Relaxed structures: Pm-3n Nb3Sn(100) on I-42d CaGeN2(001)

1 cell of Nb3Sn(100) on 1 of CaGeN2(001), with [001] along [010]; the film is strained by +2.7% and +2.7% in the plane and −2.0% along its normal. The learned potential PET-MAD placed the film on the substrate, for up to three pairs of terminations. DFT then relaxed up to 6 Å on each side of the interface, with the rest of the substrate held and the rest of the film rigid, and the same atoms of each slab alone.

The interface (11 Ca, 11 Ge, 22 N, 15 Nb and 5 Sn atoms), relaxed in r2SCAN+rVV10:
64
Lattice="5.4352 0 0 0 5.4352 0 0 0 44.8" pbc="T T F"
N 0.778 1.96 6.679
Ca 2.791 2.735 7.065
Ge 0.262 0.447 7.353
N 1.355 4.582 8.065
N 4.088 0.88 8.155
Ca 0.104 2.784 9.001
Ge 2.734 5.411 9.024
N 3.634 4.009 9.843
N 1.813 1.285 9.98
Ca 5.413 0.003 10.804
Ge 2.728 2.687 10.797
N 1.351 3.634 11.646
N 4.066 1.784 11.72
Ca 2.718 0 12.564
Ge 0 2.718 12.564
N 0.928 1.359 13.447
N 4.507 4.076 13.447
Ge 0 0 14.33
Ca 2.718 2.718 14.33
N 4.076 0.928 15.214
N 1.359 4.507 15.214
Ge 2.718 0 16.097
Ca 0 2.718 16.097
N 1.789 1.359 16.98
N 3.646 4.076 16.98
Ca 0 0 17.864
Ge 2.718 2.718 17.864
N 4.076 1.789 18.747
N 1.359 3.646 18.747
Ca 2.718 0 19.631
Ge 0 2.718 19.631
N 4.501 4.105 20.44
N 0.912 1.401 20.603
Ge 5.407 5.413 21.392
Ca 2.792 2.746 21.479
N 4.048 0.866 22.317
N 1.312 4.503 22.303
Ca 0.106 2.573 23.027
Ge 2.7 5.363 23.209
N 3.69 3.842 23.732
N 1.827 1.29 24.182
Ca 5.372 5.26 24.724
Ge 2.899 2.715 24.988
N 4.364 1.742 25.905
Nb 0.811 2.339 26.408
Nb 3.78 3.387 27.645
Nb 3.721 0.771 27.693
Sn 1.055 4.864 27.721
Nb 1.022 2.116 28.936
Sn 3.733 2.085 30.301
Nb 2.374 4.782 30.312
Nb 5.044 4.798 30.272
Nb 1.014 2.079 31.607
Nb 3.701 0.694 32.879
Nb 3.7 3.468 32.879
Sn 0.984 4.798 32.878
Nb 0.987 2.08 34.192
Sn 3.706 2.079 35.365
Nb 2.369 4.796 35.527
Nb 5.035 4.8 35.527
Nb 0.989 2.08 36.885
Nb 3.702 0.788 37.857
Nb 3.699 3.377 37.857
Sn 0.987 4.797 38.192

The slab of I-42d CaGeN2(001) alone (11 Ca, 11 Ge and 22 N atoms), relaxed in r2SCAN+rVV10:
44
Lattice="5.4352 0 0 0 5.4352 0 0 0 32" pbc="T T F"
N 0.778 1.96 6.583
Ca 2.791 2.735 6.968
Ge 0.262 0.447 7.256
N 1.355 4.582 7.968
N 4.088 0.88 8.059
Ca 0.104 2.784 8.904
Ge 2.734 5.411 8.927
N 3.634 4.009 9.746
N 1.813 1.285 9.883
Ca 5.413 0.003 10.707
Ge 2.728 2.687 10.7
N 1.351 3.634 11.549
N 4.066 1.784 11.623
Ca 2.718 0 12.467
Ge 0 2.718 12.467
N 0.928 1.359 13.35
N 4.507 4.076 13.35
Ge 0 0 14.234
Ca 2.718 2.718 14.234
N 4.076 0.928 15.117
N 1.359 4.507 15.117
Ge 2.718 0 16
Ca 0 2.718 16
N 1.789 1.359 16.884
N 3.646 4.076 16.884
Ca 0 0 17.767
Ge 2.718 2.718 17.767
N 4.076 1.789 18.65
N 1.359 3.646 18.65
Ca 2.718 0 19.534
Ge 0 2.718 19.534
N 0.918 1.365 20.447
N 4.501 4.081 20.383
Ca 2.712 2.739 21.293
Ge 5.401 5.427 21.298
N 3.997 0.91 22.1
N 1.286 4.521 22.254
Ca 0.054 2.616 23.081
Ge 2.692 5.426 23.069
N 3.605 4.078 23.938
N 1.856 1.382 24.005
Ge 3.161 2.467 24.731
Ca 0.024 5.362 25.012
N 4.675 1.929 25.388

The strained slab of Pm-3n Nb3Sn(100) alone (15 Nb and 5 Sn atoms), relaxed in r2SCAN+rVV10:
20
Lattice="5.4352 0 0 0 5.4352 0 0 0 25.6" pbc="T T F"
Nb 0.754 2.065 6.971
Sn 1.204 4.783 7.957
Nb 3.91 0.737 8.229
Nb 3.91 3.394 8.228
Nb 1.112 2.066 9.357
Nb 5.182 4.784 10.625
Nb 2.529 4.784 10.697
Sn 3.841 2.066 10.77
Nb 1.124 2.065 12.034
Nb 3.821 0.679 13.292
Nb 3.82 3.453 13.293
Sn 1.104 4.783 13.291
Nb 1.107 2.065 14.606
Sn 3.826 2.064 15.778
Nb 2.489 4.781 15.94
Nb 5.156 4.785 15.94
Nb 1.11 2.065 17.298
Nb 3.822 0.773 18.271
Nb 3.82 3.362 18.271
Sn 1.107 4.782 18.606

The interface (11 Ca, 11 Ge, 22 N, 15 Nb and 5 Sn atoms), relaxed in r2SCAN+rVV10:
64
Lattice="5.4352 0 0 0 5.4352 0 0 0 46.08" pbc="T T F"
N 0.778 1.96 6.981
Ca 2.791 2.735 7.366
Ge 0.262 0.447 7.654
N 1.355 4.582 8.366
N 4.088 0.88 8.456
Ca 0.104 2.784 9.302
Ge 2.734 5.411 9.325
N 3.634 4.009 10.144
N 1.813 1.285 10.281
Ca 5.413 0.003 11.105
Ge 2.728 2.687 11.098
N 1.351 3.634 11.947
N 4.066 1.784 12.021
Ca 2.718 0 12.865
Ge 0 2.718 12.865
N 0.928 1.359 13.748
N 4.507 4.076 13.748
Ge 0 0 14.631
Ca 2.718 2.718 14.631
N 4.076 0.928 15.515
N 1.359 4.507 15.515
Ge 2.718 0 16.398
Ca 0 2.718 16.398
N 1.789 1.359 17.282
N 3.646 4.076 17.282
Ca 0 0 18.165
Ge 2.718 2.718 18.165
N 4.076 1.789 19.048
N 1.359 3.646 19.048
Ca 2.718 0 19.932
Ge 0 2.718 19.932
N 0.922 1.358 20.83
N 4.497 4.069 20.807
Ge 5.399 0.002 21.693
Ca 2.674 2.753 21.753
N 4.014 0.936 22.501
N 1.261 4.544 22.689
Ge 2.689 0.041 23.448
Ca 5.38 2.674 23.432
N 1.841 1.453 24.312
N 3.612 4.096 24.254
Ge 2.792 2.753 25.273
Ca 0.002 5.413 25.281
N 4.676 2.163 25.85
Nb 4.064 2.368 27.636
Nb 1.327 2.506 27.672
Sn 2.65 5.173 27.711
Nb 5.375 5.1 28.881
Sn 5.322 2.353 30.249
Nb 2.582 3.695 30.214
Nb 2.586 1.043 30.299
Nb 5.34 5.073 31.507
Nb 1.282 2.318 32.824
Nb 3.942 2.326 32.824
Sn 2.611 5.04 32.826
Nb 5.327 5.041 34.122
Sn 5.328 2.322 35.337
Nb 2.608 0.996 35.479
Nb 2.608 3.651 35.481
Nb 5.33 5.041 36.753
Nb 1.191 2.33 37.89
Nb 4.036 2.327 37.892
Sn 2.61 5.044 38.24
Nb 5.326 5.045 39.127

The strained slab of Pm-3n Nb3Sn(100) alone (15 Nb and 5 Sn atoms), relaxed in r2SCAN+rVV10:
20
Lattice="5.4352 0 0 0 5.4352 0 0 0 25.6" pbc="T T F"
Sn 2.538 5.104 6.953
Nb 1.324 2.387 7.348
Nb 3.753 2.389 7.347
Nb 5.255 5.118 8.341
Nb 2.538 1.048 9.665
Nb 2.537 3.757 9.686
Sn 5.255 2.406 9.781
Nb 5.255 5.124 10.991
Nb 1.208 2.412 12.306
Nb 3.868 2.42 12.306
Sn 2.537 5.134 12.307
Nb 5.253 5.134 13.603
Sn 5.254 2.415 14.819
Nb 2.534 1.09 14.96
Nb 2.535 3.745 14.963
Nb 5.256 5.134 16.235
Nb 1.117 2.423 17.371
Nb 3.962 2.421 17.373
Sn 2.536 5.138 17.721
Nb 5.252 5.139 18.609
